Relaxed surfaces of AgMg2GaTe4 (I-42m)

Miller indices refer to the conventional cell with roughly a = 6.5 Å, c = 12.6 Å. A slab's termination, or an adsorbate's site, needn't be the most stable one. Unless it was free, the lattice is the bulk crystal's, which may come from another functional.

A (321) slab (6 Ag, 6 Ga, 12 Mg and 24 Te atoms), relaxed in r2SCAN+rVV10 with the first 21 atoms held:
48
Lattice="7.6766 0 0 2.0008 18.834 0 0 0 26.2664" pbc="T T F"
Te 1.126 5.671 11.046
Mg 6.174 6.554 11.155
Te 4.483 16.912 11.388
Ga 2.001 17.746 11.595
Te 6.132 9.271 11.719
Mg 3.503 10.103 12.034
Te 7.614 1.461 12.226
Ag 5.006 2.461 12.474
Te 3.461 12.769 12.804
Mg 8.51 13.652 12.913
Te 4.818 5.176 13.146
Ga 2.336 6.01 13.353
Te 8.468 16.369 13.477
Mg 5.839 17.201 13.792
Te 2.273 8.559 13.984
Ag 7.342 9.559 14.232
Te 3.796 1.033 14.562
Mg 1.168 1.916 14.671
Te 7.154 12.274 14.904
Ga 4.671 13.108 15.111
Te 1.126 4.633 15.235
Te 7.548 3.119 7.688
Ag 7.127 0.649 8.452
Te 5.057 6.424 8.574
Ga 5.363 3.94 8.715
Te 8.551 17.08 9.324
Te 2.314 10.045 9.5
Ag 2.745 7.374 9.672
Te 3.742 2.286 9.854
Mg 1.075 3.044 10.228
Mg 6.378 18.478 10.162
Te 7.553 13.328 10.289
Ga 7.781 10.8 10.495
Ag 5.228 14.215 11.306
Mg 6.173 5.579 15.61
Te 4.624 15.683 15.76
Mg 4.1 9.27 15.935
Ag 1.859 16.498 16.101
Te 6.418 8.144 16.499
Mg 8.864 13.108 16.902
Te 0.515 0.509 16.97
Te 3.602 11.764 17.067
Mg 3.088 1.935 17.159
Mg 6.579 16.53 17.564
Te 5.054 3.913 17.68
Ga 6.029 1.573 17.752
Te 8.758 15.275 18.448
Te 4.284 0.105 18.926

A (321) slab (9 Ag, 9 Ga, 18 Mg and 36 Te atoms), relaxed in r2SCAN+rVV10 with the first 19 atoms held:
72
Lattice="7.6766 0 0 2.0008 18.834 0 0 0 31.5403" pbc="T T F"
Mg 5.839 17.201 13.792
Te 2.273 8.559 13.984
Ag 7.342 9.559 14.232
Te 3.796 1.033 14.562
Mg 1.168 1.916 14.671
Te 7.154 12.274 14.904
Ga 4.671 13.108 15.111
Te 1.126 4.633 15.235
Mg 6.174 5.466 15.55
Te 4.608 15.657 15.742
Ag 2.001 16.657 15.99
Te 6.132 8.132 16.32
Mg 3.503 9.015 16.429
Te 7.489 0.538 16.662
Ga 5.006 1.372 16.869
Te 3.461 11.732 16.993
Mg 8.51 12.564 17.308
Te 4.943 3.921 17.5
Ag 2.336 4.921 17.748
Te 7.524 3.168 7.67
Ag 7.156 0.68 8.422
Te 4.959 6.429 8.537
Ga 5.335 3.953 8.712
Te 8.618 17.089 9.263
Te 2.227 10.002 9.438
Ag 2.646 7.329 9.688
Te 3.722 2.273 9.834
Mg 6.453 18.475 10.136
Mg 1.056 3.075 10.207
Te 7.487 13.328 10.214
Ga 7.719 10.807 10.452
Te 1.032 5.674 11.117
Mg 6.095 6.639 11.09
Ag 5.172 14.122 11.325
Te 4.563 16.872 11.32
Ga 2.05 17.7 11.567
Te 6.075 9.329 11.746
Mg 3.404 10.128 11.962
Te 7.609 1.442 12.164
Ag 4.961 2.443 12.432
Te 3.374 12.769 12.844
Mg 8.396 13.692 12.843
Te 4.812 5.18 13.092
Ga 2.326 6.007 13.395
Te 8.497 16.397 13.478
Te 8.556 15.239 18.103
Mg 5.918 16.13 18.175
Te 2.199 7.627 18.431
Ga 7.379 8.419 18.678
Te 3.847 0.025 18.805
Mg 1.178 0.902 19.054
Te 7.221 11.006 19.229
Ag 4.443 11.715 19.659
Mg 6.369 4.408 19.768
Te 1.315 3.492 19.894
Te 4.615 14.605 20.09
Ga 2.188 15.567 20.416
Te 6.255 7.055 20.599
Mg 3.555 7.925 20.908
Te 2.069 18.133 21.022
Mg 1.432 11.679 21.144
Ag 5.013 0.13 21.416
Te 3.646 10.453 21.942
Te 5.57 2.975 22.068
Mg 6.307 15.503 22.086
Te 8.734 14.188 22.308
Mg 8.117 4.33 22.464
Mg 2.016 0.111 22.837
Ga 3.403 3.969 22.944
Te 2.427 6.31 22.981
Te 6.175 17.638 23.68
Te 1.706 2.503 24.196

A (101) slab (6 Ag, 6 Ga, 12 Mg and 24 Te atoms), relaxed in r2SCAN+rVV10:
48
Lattice="6.4032 0 0 0 13.9543 0 0 0 31.4678" pbc="T T F"
Te 5.037 5.028 7.752
Te 1.994 11.734 7.813
Ag 0.068 13.408 8.347
Mg 3.501 3.34 9.077
Mg 0.404 9.909 9.144
Te 1.616 7.488 9.203
Te 4.484 0.725 9.474
Ga 6.291 5.629 9.883
Ga 3.103 12.49 10.057
Te 1.373 3.539 10.731
Te 4.665 10.474 10.756
Mg 3.135 8.184 11.396
Mg 6.355 1.296 11.5
Te 4.863 6.148 12.062
Te 1.579 13.082 12.109
Ag 3.141 4.067 12.828
Ag 6.335 10.958 12.949
Te 4.815 1.971 13.707
Te 1.655 8.89 13.659
Mg 6.361 6.782 14.297
Mg 3.156 13.782 14.304
Te 1.503 4.603 15.064
Te 4.66 11.584 15.087
Ga 6.358 2.597 15.746
Ga 3.157 9.52 15.721
Te 1.458 0.533 16.381
Te 4.705 7.514 16.403
Mg 3.16 5.334 17.17
Mg 6.358 12.289 17.164
Te 4.856 3.227 17.808
Te 1.614 10.146 17.761
Ag 3.134 1.159 18.518
Ag 6.343 8.05 18.639
Te 1.662 5.968 19.406
Te 4.78 12.989 19.359
Mg 3.154 10.82 19.968
Mg 6.337 3.933 20.072
Te 1.463 1.643 20.712
Te 4.575 8.577 20.737
Ga 6.305 13.581 21.41
Ga 3.089 6.488 21.585
Te 1.282 11.392 21.994
Mg 3.605 2.207 22.324
Te 4.817 4.629 22.265
Mg 0.299 8.776 22.39
Ag 3.27 12.662 23.121
Te 5.196 0.383 23.655
Te 1.835 7.088 23.715

A (211) slab (4 Ag, 4 Ga, 8 Mg and 16 Te atoms), relaxed in r2SCAN+rVV10 with the first 12 atoms held:
32
Lattice="7.6766 0 0 -0.3349 11.8668 0 0 0 25.1908" pbc="T T F"
Te 6.132 10.146 10.776
Mg 3.503 11.003 11.015
Te 4.943 5.807 11.32
Ag 2.336 6.759 11.713
Te 3.796 1.74 11.976
Mg 1.168 2.516 12.411
Te 2.148 9.345 12.78
Ga 7.342 10.139 13.108
Te 1.126 5.039 13.566
Mg 6.174 5.896 13.806
Te 7.614 0.7 14.11
Ag 5.006 1.652 14.503
Te 4.797 7.647 7.072
Te 3.941 3.149 7.919
Ga 2.81 8.603 8.197
Te 2.56 11.127 8.397
Mg 1.721 4.326 8.795
Te 1.052 6.945 9.216
Mg 6.033 7.623 9.478
Ag 0.234 11.835 9.54
Te 7.536 2.62 9.977
Ga 4.988 3.402 10.197
Te 6.005 8.542 14.7
Mg 3.387 9.342 15.364
Te 4.854 4.265 15.697
Mg 2.196 1.326 15.801
Ga 2.278 5.011 15.937
Ag 0.326 8.053 16.309
Mg 6.388 2.138 16.706
Te 3.988 11.797 16.718
Te 2.64 7.289 17.207
Te 1.156 3.169 17.555

A (312) slab (6 Ag, 6 Ga, 12 Mg and 24 Te atoms), relaxed in r2SCAN+rVV10 with the first 20 atoms held:
48
Lattice="7.6766 0 0 -3.0054 17.2018 0 0 0 27.8735" pbc="T T F"
Te 3.461 12.931 12.419
Te 4.608 17.051 12.432
Te 2.148 8.596 12.522
Te 1.126 4.219 12.599
Ag 5.006 0.725 12.974
Mg 6.174 5.026 12.974
Ga -0.335 9.326 12.974
Mg 0.833 13.627 12.974
Te 6.132 7.439 14.344
Te 4.818 3.103 14.447
Te -0.398 11.559 14.357
Te 0.791 15.928 14.524
Ga 2.336 3.834 14.899
Mg 3.503 8.134 14.899
Ag 4.671 12.435 14.899
Mg -1.838 16.735 14.899
Te 1.126 1.947 16.269
Te 2.273 6.067 16.282
Te 3.461 10.436 16.449
Te 4.483 14.813 16.372
Ag 7.169 0.156 8.56
Te -0.06 2.739 8.612
Te 3.515 14.834 8.843
Ga 5.44 3.235 9.855
Te 3.78 1.332 10.298
Te 5.195 5.674 10.387
Ag -0.598 11.837 10.528
Te -0.284 14.434 10.46
Te -1.41 9.353 10.571
Mg 2.038 16.134 10.782
Mg 1.155 1.972 11.019
Ga 4.866 14.766 11.072
Ag 2.837 6.069 11.606
Mg 4.011 10.397 11.672
Ag -0.544 6.923 16.787
Mg 6.204 2.569 16.953
Mg 0.859 11.281 16.951
Ga 1.997 15.681 16.996
Mg 4.389 6.261 18.216
Te -0.621 9.326 18.335
Te 0.848 13.689 18.292
Te 4.931 0.603 18.35
Mg -1.897 13.62 18.501
Te 6.663 4.883 18.666
Ga 4.472 10.023 18.886
Mg 0.876 7.12 19.107
Te 3.345 7.9 20.113
Te 4.501 12.089 20.319

A (312) slab (9 Ag, 9 Ga, 18 Mg and 36 Te atoms), relaxed in r2SCAN+rVV10 with the first 24 atoms held:
72
Lattice="7.6766 0 0 -3.0054 17.2018 0 0 0 33.6479" pbc="T T F"
Te 6.132 7.439 14.344
Te 4.818 3.103 14.447
Te -0.398 11.559 14.357
Te 0.791 15.928 14.524
Ga 2.336 3.834 14.899
Mg 3.503 8.134 14.899
Ag 4.671 12.435 14.899
Mg -1.838 16.735 14.899
Te 1.126 1.947 16.269
Te 2.273 6.067 16.282
Te 3.461 10.436 16.449
Te 4.483 14.813 16.372
Mg 6.174 2.642 16.824
Ag -0.335 6.943 16.824
Mg 0.833 11.243 16.824
Ga 2.001 15.544 16.824
Te 4.943 0.575 18.207
Te 0.791 13.656 18.194
Te -0.523 9.321 18.296
Te 6.132 4.944 18.374
Ag 2.336 1.45 18.749
Mg 3.503 5.751 18.749
Ga 4.671 10.051 18.749
Mg -1.838 14.352 18.749
Ag 7.278 0.208 8.492
Te -0.085 2.812 8.562
Te 3.683 14.866 8.712
Ga 5.417 3.244 9.835
Te 3.747 1.326 10.247
Te 5.117 5.687 10.34
Ag -0.548 11.878 10.471
Te -0.151 14.467 10.517
Te -1.412 9.415 10.564
Mg 2.156 16.175 10.598
Mg 1.11 2 10.964
Ga 4.965 14.826 10.993
Ag 2.778 6.01 11.62
Mg 4.016 10.457 11.695
Te 3.565 13.031 12.405
Te 4.527 17.094 12.352
Te 2.175 8.584 12.462
Te 1.044 4.192 12.624
Ag 4.783 0.792 12.899
Mg 6.071 5.089 12.919
Ga -0.332 9.308 12.97
Mg 0.872 13.607 13.016
Te 3.336 8.182 19.958
Te 4.587 12.277 20.116
Te 2.232 3.825 20.246
Te -1.889 16.645 20.24
Mg 6.209 0.28 20.746
Ga -0.292 4.424 20.693
Mg 0.744 8.903 20.708
Ag 2.002 13.189 20.762
Te -0.279 6.738 22.082
Te 1.722 15.587 22.114
Te 6.28 2.64 22.166
Te 0.692 11.166 22.195
Ag 4.468 7.559 22.349
Mg 3.609 3.254 22.714
Mg -1.909 12.012 22.705
Ga -0.79 16.39 22.685
Mg 1.816 7.034 24.006
Te 4.322 9.957 23.966
Te 2.271 1.303 24.093
Te -1.886 14.418 24.063
Mg 3.041 14.353 24.194
Te 4.057 5.595 24.35
Ga 1.767 10.707 24.595
Mg 5.945 7.798 24.678
Te 0.643 8.627 25.863
Te 1.843 12.774 26.034
